Relaxed crystal structures

KMnFeP2 (P42/mmc), relaxed in r2SCAN+rVV10:
{"group": "P4_2/mmc", "cell": {"a": 3.901, "c": 13.333}, "sites": [["K", "2c", 0, 0.5, 0], ["Fe", "2e", 0, 0, 0.25], ["Mn", "2f", 0.5, 0.5, 0.25], ["P", "4i", 0, 0.5, 0.3465]]}

KMnFeP2 (Cmme), relaxed in r2SCAN+rVV10:
{"group": "Cmme", "cell": {"a": 5.49, "b": 13.299, "c": 5.524}, "sites": [["Fe", "4a", 0.25, 0, 0], ["Mn", "4b", 0.25, 0, 0.5], ["K", "4g", 0, 0.25, 0.2522], ["P", "8m", 0, 0.0977, 0.7675]]}

K2LiFe3P4 (Ibam), relaxed in r2SCAN+rVV10:
{"group": "Ibam", "cell": {"a": 5.479, "b": 11.041, "c": 13.096}, "sites": [["K", "8j", 0.262, 0.1227, 0], ["Li", "4b", 0.5, 0, 0.25], ["Fe", "4a", 0, 0, 0.25], ["Fe", "8g", 0, 0.2499, 0.25], ["P", "16k", 0.2319, 0.1329, 0.3464]]}

Fe4O3(PO4)2 (P-1), relaxed in r2SCAN+rVV10:
{"group": "P-1", "cell": {"a": 6.345, "b": 6.418, "c": 4.97, "alpha": 106.28, "beta": 99.45, "gamma": 108.29}, "sites": [["Fe", "2i", 0.7587, 0.0348, 0.1055], ["Fe", "2i", 0.372, 0.7369, 0.344], ["P", "2i", 0.1823, 0.3892, 0.6659], ["O", "1a", 0, 0, 0], ["O", "2i", 0.4696, 0.0465, 0.263], ["O", "2i", 0.2667, 0.4509, 0.4177], ["O", "2i", 0.9251, 0.2207, 0.5503], ["O", "2i", 0.3332, 0.2674, 0.7832], ["O", "2i", 0.2067, 0.6129, 0.9116]]}

CsMnFeP2 (Cmme), relaxed in r2SCAN+rVV10:
{"group": "Cmme", "cell": {"a": 5.561, "b": 14.596, "c": 5.595}, "sites": [["Fe", "4a", 0.25, 0, 0], ["Mn", "4b", 0.25, 0, 0.5], ["Cs", "4g", 0, 0.25, 0.2549], ["P", "8m", 0, 0.0875, 0.7685]]}

CsFeZnP2 (P21/c), relaxed in r2SCAN+rVV10:
{"group": "P2_1/c", "cell": {"a": 7.818, "b": 5.601, "c": 11.135, "beta": 110.82}, "sites": [["Cs", "4e", 0.5005, 0.7424, 0.125], ["Fe", "4e", 0.0003, -0.0009, 0.1267], ["Zn", "4e", 0.0006, -0.0009, 0.3768], ["P", "4e", 0.1811, 0.2256, 0.0453], ["P", "4e", 0.1799, 0.7482, 0.2948]]}

CsMgFeP2 (P21/c), relaxed in r2SCAN+rVV10:
{"group": "P2_1/c", "cell": {"a": 7.825, "b": 5.88, "c": 11.624, "beta": 111.77}, "sites": [["Cs", "4e", 0.503, 0.7434, 0.1257], ["Fe", "4e", 0.0001, -0.0007, 0.1261], ["Mg", "4e", 0.0006, -0.0008, 0.3767], ["P", "4e", 0.1798, 0.211, 0.045], ["P", "4e", 0.1803, 0.7483, 0.295]]}

CsFeZnP2 (P21/c), relaxed in PBE:
{"group": "P2_1/c", "cell": {"a": 7.888, "b": 5.637, "c": 11.192, "beta": 110.75}, "sites": [["Cs", "4e", 0.5021, 0.7433, 0.1254], ["Fe", "4e", 0.0002, -0.0007, 0.126], ["Zn", "4e", 0.0004, -0.0008, 0.377], ["P", "4e", 0.1786, 0.2191, 0.0447], ["P", "4e", 0.1749, 0.7486, 0.2937]]}
